Relaxed surfaces of AgAsS2 (C2/c)

Miller indices refer to the conventional cell with roughly a = 10.1 Å, b = 13.9 Å, c = 18.5 Å, beta = 121.8°. A slab's termination, or an adsorbate's site, needn't be the most stable one. Unless it was free, the lattice is the bulk crystal's, which may come from another functional.

A (011) slab (36 Ag, 36 As and 72 S atoms), relaxed in r2SCAN+rVV10 with the first 86 atoms held:
144
Lattice="10.2153 0 0 0.0289 20.8407 0 0 0 32.6883" pbc="T T F"
S 3.683 16.235 11.922
S 3.027 6.507 12.014
As 8.447 8.238 12.14
As 5.779 0.713 12.19
Ag 7.345 4.773 12.289
S 10.151 14.905 12.338
S 1.134 3.025 12.422
S 4.679 10.286 12.56
S 7.26 17.639 12.617
S 1.303 18.552 12.675
S 5.029 4.021 12.886
Ag 0.732 5.487 12.881
As 8.946 13.193 13.132
As 9.588 1.932 13.221
Ag 2.252 14.441 13.179
S 6.605 7.425 13.283
S 4.694 19.969 13.432
Ag 2.063 8.889 13.686
Ag 5.854 15.143 13.784
Ag 9.555 16.953 13.766
Ag 3.103 2.367 13.864
S 0.5 12.128 14.118
S 8.776 3.831 14.267
As 5.793 9.323 14.329
Ag 2.942 17.655 14.372
As 6.463 18.904 14.418
Ag 4.433 5.769 14.669
S 0.137 7.234 14.664
S 3.891 13.544 14.876
S 8.149 14.457 14.934
S 0.486 0.97 14.99
S 4.032 8.231 15.128
S 5.259 17.191 15.212
Ag 8.036 6.483 15.261
As 6.934 3.017 15.41
As 9.602 10.543 15.361
S 2.138 4.749 15.536
S 1.511 15.861 15.629
Ag 3.117 11.249 15.683
As 6.948 12.881 16.068
S 9.154 17.814 16.117
As 8.932 0.174 16.204
S 3.877 1.952 16.261
S 6.396 4.958 16.427
As 1.341 6.735 16.485
S 1.148 9.936 16.571
As 3.353 14.869 16.62
Ag 7.185 16.501 17.005
S 8.791 11.889 17.06
S 8.135 2.16 17.152
As 3.339 3.892 17.278
As 0.7 17.207 17.328
Ag 2.238 0.427 17.427
S 5.043 10.559 17.476
S 6.27 19.519 17.56
S 9.787 5.939 17.698
S 2.153 13.293 17.755
S 6.411 14.206 17.813
Ag 5.84 1.141 18.019
S 10.165 20.515 18.024
As 3.839 8.846 18.27
Ag 7.36 10.095 18.317
S 1.497 3.078 18.421
As 4.509 18.427 18.359
S 9.802 15.622 18.57
Ag 7.17 4.542 18.824
Ag 0.747 10.797 18.923
Ag 4.448 12.606 18.904
Ag 8.239 18.861 19.002
S 5.608 7.781 19.256
S 3.697 20.325 19.405
As 0.686 4.977 19.467
Ag 8.05 13.309 19.51
As 1.356 14.557 19.556
Ag 9.541 1.422 19.807
S 5.245 2.888 19.802
S 8.999 9.198 20.014
S 3.041 10.111 20.072
S 5.622 17.464 20.128
S 9.139 3.884 20.266
Ag 2.928 2.136 20.399
S 0.151 12.845 20.35
As 4.494 6.197 20.499
As 1.855 19.512 20.548
S 7.246 0.403 20.674
S 6.619 11.515 20.767
S 6.107 7.139 7.14
S 4.909 18.936 7.123
As 4.324 6.049 7.944
As 3.542 17.332 7.852
Ag 5.668 9.321 8.252
Ag 6.876 18.35 8.523
S 3.357 7.955 8.811
S 5.263 16.157 8.84
Ag 7.604 6.733 9.045
Ag 4.561 20.535 8.983
S 5.188 11.457 9.415
S 2.741 18.618 9.591
S 5.416 5.217 9.794
S 8.965 17.937 9.757
As 1.712 7.253 10.272
Ag 3.137 10.454 10.277
As 4.348 14.689 10.332
S 7.368 9.201 10.399
S 6.835 20.382 10.514
Ag 8.041 15.79 10.695
S 4.037 1.225 10.869
As 1.745 17.124 10.97
As 3.72 4.486 11.124
S 8.918 6.304 11.089
S 1.268 9.237 11.232
As 6.42 11.149 11.273
S 6.244 14.238 11.415
As 8.539 19.233 11.533
Ag 2.335 20.706 12.008
Ag 7.967 7.044 20.681
As 1.763 8.517 21.155
S 4.058 13.512 21.273
As 3.882 16.601 21.415
S 9.034 18.513 21.457
S 1.355 0.605 21.599
As 6.553 2.424 21.564
As 8.557 10.626 21.718
S 6.236 5.684 21.82
Ag 2.261 11.96 21.993
S 3.467 7.368 22.174
S 2.934 18.549 22.289
As 5.954 13.061 22.356
Ag 7.165 17.296 22.411
As 8.59 20.497 22.416
S 4.857 1.692 22.894
S 1.337 9.813 22.931
S 7.561 9.132 23.097
S 5.114 16.293 23.274
Ag 2.669 0.176 23.643
Ag 5.741 7.215 23.706
S 5.039 11.593 23.848
S 6.945 19.795 23.877
Ag 3.426 9.4 24.166
Ag 4.634 18.429 24.436
As 5.949 0.861 24.744
As 6.76 10.418 24.836
S 4.195 20.611 25.548
S 5.393 8.814 25.565

A (11-1) slab (24 Ag, 24 As and 48 S atoms), relaxed in r2SCAN+rVV10 with the first 61 atoms held:
96
Lattice="8.4487 0 0 0.0175 15.9112 0 0 0 33.3935" pbc="T T F"
S 0.16 0.479 11.617
Ag 3.55 8.654 11.931
As 5.457 3.193 12.181
S 0.706 7.503 12.326
S 6.223 9.171 12.366
S 2.32 10.831 12.357
S 3.725 6.169 12.549
As 6.928 7.033 12.509
Ag 0.552 13.493 12.547
Ag 2.599 0.699 12.646
As 1.633 5.375 12.626
S 3.162 14.125 12.983
S 5.606 1.069 13.089
As 7.834 0.953 13.711
Ag 5.312 14.316 14.259
S 7.796 14.727 14.431
As 2.337 11.152 14.556
S 6.928 6.919 14.822
Ag 5.72 9.585 14.805
S 1.555 5.202 14.907
S 3.168 9.028 14.946
S 0.092 10.745 14.861
Ag 4.375 6.361 14.964
As 7.759 4.795 15.213
S 2.299 1.219 15.337
Ag 4.784 1.631 15.509
As 2.262 14.993 16.057
S 4.49 14.877 16.679
S 6.934 1.821 16.785
As 0.014 10.572 17.142
Ag 7.497 15.247 17.122
Ag 1.095 2.453 17.221
S 6.371 9.777 17.219
As 3.168 8.914 17.259
S 7.776 5.116 17.411
S 3.873 6.776 17.402
S 0.941 8.444 17.442
As 4.639 12.754 17.587
Ag 6.546 7.293 17.837
Ag 1.733 5.546 18.056
S 4.081 2.794 18.239
S 6.752 13.073 18.194
S 1.487 15.467 18.151
As 6.298 2.619 18.778
As 1.524 13.34 19.127
S 1.07 2.886 19.711
S 3.742 13.164 19.666
S 6.335 0.491 19.754
Ag 6.09 10.412 19.849
Ag 1.277 8.665 20.068
As 3.184 3.204 20.318
S 6.881 7.515 20.463
S 3.95 9.182 20.503
S 0.047 10.842 20.495
As 4.655 7.045 20.646
S 1.452 6.181 20.687
Ag 6.727 13.505 20.685
Ag 0.326 0.711 20.783
As 7.808 5.386 20.764
S 0.888 14.137 21.121
S 3.333 1.081 21.226
S 4.613 0.865 7.124
Ag 6.917 1.238 7.811
As 4.473 14.654 7.793
S 6.68 14.38 8.372
S 0.754 1.599 8.594
Ag 3.627 1.944 9.181
Ag 1.103 15.009 9.425
As 6.74 12.413 9.545
S 3.68 15.188 9.886
S 6.412 2.79 10.128
S 0.427 12.632 10.124
As 0.202 2.538 10.543
As 3.738 13.152 11.048
S 3.37 2.835 11.477
S 5.941 13.083 11.583
Ag 8.3 10.492 11.947
As 5.521 0.92 21.868
Ag 3.151 14.301 22.094
S 5.511 14.703 22.58
As 0.076 11.277 22.673
S 7.691 5.218 23.048
S 4.625 6.935 22.954
Ag 3.538 9.687 22.965
S 6.312 10.823 22.994
Ag 2.02 6.618 23.152
S 0.933 9.199 23.215
As 5.451 4.841 23.487
As 6.193 10.907 25.279
S 4.119 10.115 25.379
As 0.947 9.235 25.521
Ag 4.402 7.63 25.642
S 5.492 5.313 25.662
Ag 7.784 6.144 25.716
S 1.59 7.087 25.674
S 7.162 8.892 25.843

A (13-2) slab (36 Ag, 36 As and 72 S atoms), relaxed in r2SCAN+rVV10 with the first 78 atoms held:
144
Lattice="16.7358 0 0 7.4092 16.43 0 0 0 29.9421" pbc="T T F"
S 4.58 3.851 11.78
As 15.62 2.196 12.029
S 6.012 7.742 12.012
Ag 10.446 14.751 12.046
As 9.864 5.816 12.134
S 12.946 14.916 12.16
S 13.454 10.072 12.279
S 10.741 11.877 12.515
Ag 8.995 2.207 12.64
S 14.666 4.21 12.745
As 11.312 9.64 12.68
S 16.094 7.62 12.845
As 21.59 13.835 12.898
Ag 2.418 2.971 12.962
Ag 3.519 6.29 13.002
S 21.891 11.601 12.997
S 8.191 14.089 12.967
S 6.579 1.641 13.119
As 8.492 11.856 13.066
S 8.007 5.051 13.219
Ag 13.678 7.054 13.324
As 18.77 16.05 13.283
S 19.341 13.814 13.449
S 16.628 15.619 13.685
As 12.809 3.444 13.83
S 17.136 10.774 13.804
As 7.052 7.065 13.935
Ag 19.636 10.94 13.918
S 16.661 1.519 13.952
S 18.092 5.41 14.184
As 13.36 15.174 14.346
Ag 16.497 13.188 14.398
Ag 14.643 9.942 14.506
Ag 5.713 3.506 14.604
S 12.125 5.46 14.577
S 13.865 12.905 14.621
S 5.261 6.025 14.786
As 17.177 7.451 14.777
S 11.538 9.473 14.964
S 11.161 15.193 14.978
As 14.848 0.786 15.165
S 10.029 2.211 15.156
Ag 9.577 4.731 15.338
S 8.834 11.761 15.321
S 3.165 2.777 15.365
Ag 8.056 14.725 15.437
Ag 6.202 11.479 15.544
As 9.339 9.492 15.597
S 13.933 2.827 15.758
As 8.237 1.171 16.007
S 15.365 6.718 15.99
Ag 19.799 13.727 16.024
As 2.481 4.792 16.112
S 22.299 13.892 16.138
S 6.071 9.048 16.257
S 20.094 10.853 16.493
Ag 1.612 1.183 16.618
S 7.283 3.186 16.723
As 3.929 8.616 16.659
S 8.711 6.596 16.823
Ag 11.771 1.947 16.94
As 14.207 12.811 16.876
S 17.544 13.065 16.945
Ag 12.872 5.266 16.98
S 14.508 10.577 16.975
As 17.845 10.832 17.045
S 15.932 0.617 17.097
S 17.36 4.027 17.197
Ag 6.295 6.029 17.302
As 11.387 15.026 17.262
S 11.958 12.79 17.427
S 9.245 14.594 17.663
As 5.426 2.42 17.809
S 9.753 9.75 17.782
S 9.278 0.495 17.93
As 16.405 6.041 17.913
Ag 12.253 9.916 17.897
S 10.71 4.386 18.162
S 8.055 3.575 7.188
As 6.123 2.931 7.874
S 20.124 16.055 8.114
S 20.527 10.397 8.278
S 17.822 12.472 8.289
Ag 17.812 15.461 8.4
S 5.272 5.056 8.616
As 18.41 10.204 8.685
S 15.504 14.94 8.916
As 15.655 12.716 9.02
Ag 9.266 3.748 9.257
S 6.81 9.303 9.276
Ag 4.46 8.17 9.481
As 3.44 4.475 9.807
S 6.95 2.187 9.921
S 8.836 6.648 10.237
As 20.753 16.221 10.158
S 19.587 6.516 10.523
Ag 5.077 10.871 10.533
Ag 18.838 13.249 10.58
S 21.296 13.913 10.631
Ag 6.845 5.068 10.673
As 7.887 8.663 11.041
S 18.724 10.347 10.969
S 18.583 16.201 11.032
S 17.429 3.142 11.143
As 5.246 1.67 11.343
S 10.485 3.814 11.344
S 16.193 12.698 11.262
Ag 15.541 15.602 11.387
Ag 17.17 5.637 11.586
As 16.58 10.406 11.675
Ag 13.602 12.516 11.895
Ag 9.097 12.151 18.047
As 22.855 14.261 18.267
Ag 14.855 2.6 18.356
S 4.805 4.422 18.598
As 10.044 6.566 18.599
Ag 7.158 9.064 18.555
S 6.506 11.968 18.68
S 14.596 5.095 18.799
S 4.116 8.466 18.91
As 14.812 16.004 18.901
S 20.71 14.32 18.973
Ag 8.445 3.169 19.269
S 18.139 10.754 19.311
S 12.439 1.721 19.419
Ag 20.597 11.418 19.362
Ag 17.622 13.795 19.41
S 6.454 1.589 19.705
As 18.682 8.446 19.784
S 8.339 6.05 20.021
As 11.85 3.761 20.135
Ag 10.829 0.066 20.461
Ag 6.024 4.489 20.685
S 15.889 15.363 20.666
As 7.044 11.951 20.922
S 7.195 9.727 21.026
S 10.018 3.181 21.326
As 21.025 14.463 21.257
Ag 4.887 9.205 21.542
S 21.613 12.195 21.653
S 18.908 14.27 21.664
S 19.311 8.612 21.828
As 9.167 5.306 22.068
S 7.235 4.662 22.754

A (10-2) slab (36 Ag, 36 As and 72 S atoms), relaxed in r2SCAN+rVV10 with the first 80 atoms held:
144
Lattice="13.4599 0 0 0 18.8926 0 0 0 29.5893" pbc="T T F"
Ag 10.677 5.328 11.484
Ag 2.783 14.775 11.484
S 3.724 9.335 11.555
S 9.736 18.781 11.555
Ag 1.191 4.171 11.77
Ag 12.269 13.618 11.77
S 7.638 8.209 12.202
S 5.822 17.655 12.202
As 4.718 3.645 12.29
S 11.631 7.973 12.298
As 8.742 13.091 12.29
S 1.829 17.42 12.298
As 8.131 2.8 12.528
S 1.453 7.132 12.521
As 5.329 12.246 12.528
S 12.007 16.579 12.521
As 1.401 0.754 12.76
S 5.277 5.867 12.766
As 12.059 10.2 12.76
S 8.183 15.314 12.766
S 8.559 5.027 12.99
As 2.012 9.355 12.998
S 4.901 14.473 12.99
As 11.448 18.802 12.998
S 12.552 4.791 13.086
S 0.908 14.237 13.086
Ag 5.539 8.828 13.517
Ag 7.921 18.275 13.517
S 6.159 2.542 13.685
S 3.006 3.665 13.733
S 7.301 11.989 13.685
S 10.454 13.111 13.733
As 13.029 6.881 13.786
Ag 9.513 7.671 13.804
As 0.431 16.328 13.786
Ag 3.947 17.118 13.804
S 9.447 2.118 14.183
S 4.013 11.564 14.183
Ag 2.774 6.079 14.571
Ag 10.686 15.525 14.571
Ag 10.686 4.167 15.018
Ag 2.774 13.613 15.018
S 4.013 8.128 15.407
S 9.447 17.574 15.407
Ag 3.947 2.574 15.786
As 0.431 3.365 15.803
Ag 9.513 12.021 15.786
As 13.029 12.811 15.803
S 10.454 6.581 15.856
S 7.301 7.703 15.904
S 3.006 16.028 15.856
S 6.159 17.15 15.904
Ag 7.921 1.417 16.072
Ag 5.539 10.864 16.072
S 0.908 5.455 16.503
S 12.552 14.902 16.503
As 11.448 0.891 16.592
S 4.901 5.219 16.599
As 2.012 10.337 16.592
S 8.559 14.666 16.599
As 1.401 0.046 16.829
S 8.183 4.378 16.823
As 12.059 9.492 16.829
S 5.277 13.825 16.823
S 12.007 3.113 17.068
As 5.329 7.446 17.062
S 1.453 12.56 17.068
As 8.131 16.892 17.062
S 1.829 2.273 17.291
As 8.742 6.601 17.299
S 11.631 11.719 17.291
As 4.718 16.048 17.299
S 5.822 2.037 17.388
S 7.638 11.483 17.388
Ag 12.269 6.075 17.819
Ag 1.191 15.521 17.819
S 9.736 0.911 18.034
S 3.724 10.357 18.034
Ag 2.783 4.917 18.105
Ag 10.677 14.364 18.105
As 0.381 8.954 7.258
As 13.079 18.401 7.258
S 12.614 1.59 7.989
As 11.413 6.488 7.981
S 0.846 11.036 7.989
As 2.047 15.934 7.981
As 1.299 5.591 8.15
As 12.161 15.037 8.15
S 11.938 8.664 8.476
S 1.522 18.11 8.476
S 1.875 7.774 8.587
S 11.585 17.22 8.587
S 12.851 5.398 9.373
S 9.684 6.333 9.379
S 0.609 14.844 9.373
S 3.776 15.779 9.379
Ag 1.087 2.176 9.452
Ag 12.373 11.622 9.452
Ag 10.973 0.874 9.66
S 2.612 4.672 9.709
Ag 2.487 10.32 9.66
S 10.848 14.118 9.709
Ag 9.654 8.61 10.427
Ag 3.805 18.057 10.427
Ag 3.603 6.738 10.902
Ag 9.857 16.184 10.902
S 2.793 1.372 11.127
S 10.667 10.818 11.127
As 7.162 6.132 11.508
As 6.298 15.578 11.508
S 12.897 1.043 11.632
S 0.563 10.489 11.632
S 0.563 9.203 17.958
S 12.897 18.649 17.958
As 6.298 4.114 18.081
As 7.162 13.56 18.081
S 10.667 8.874 18.462
S 2.793 18.32 18.462
Ag 9.857 3.508 18.687
Ag 3.603 12.955 18.687
Ag 3.805 1.636 19.162
Ag 9.654 11.082 19.162
S 10.848 5.574 19.881
Ag 2.487 9.372 19.929
S 2.612 15.02 19.881
Ag 10.973 18.818 19.929
Ag 12.373 8.07 20.138
Ag 1.087 17.516 20.138
S 3.776 3.913 20.21
S 0.609 4.848 20.216
S 9.684 13.359 20.21
S 12.851 14.295 20.216
S 11.585 2.472 21.002
S 1.875 11.918 21.002
S 1.522 1.582 21.113
S 11.938 11.028 21.113
As 12.161 4.655 21.439
As 1.299 14.101 21.439
As 2.047 3.758 21.609
S 0.846 8.656 21.6
As 11.413 13.204 21.609
S 12.614 18.102 21.6
As 13.079 1.291 22.331
As 0.381 10.738 22.331
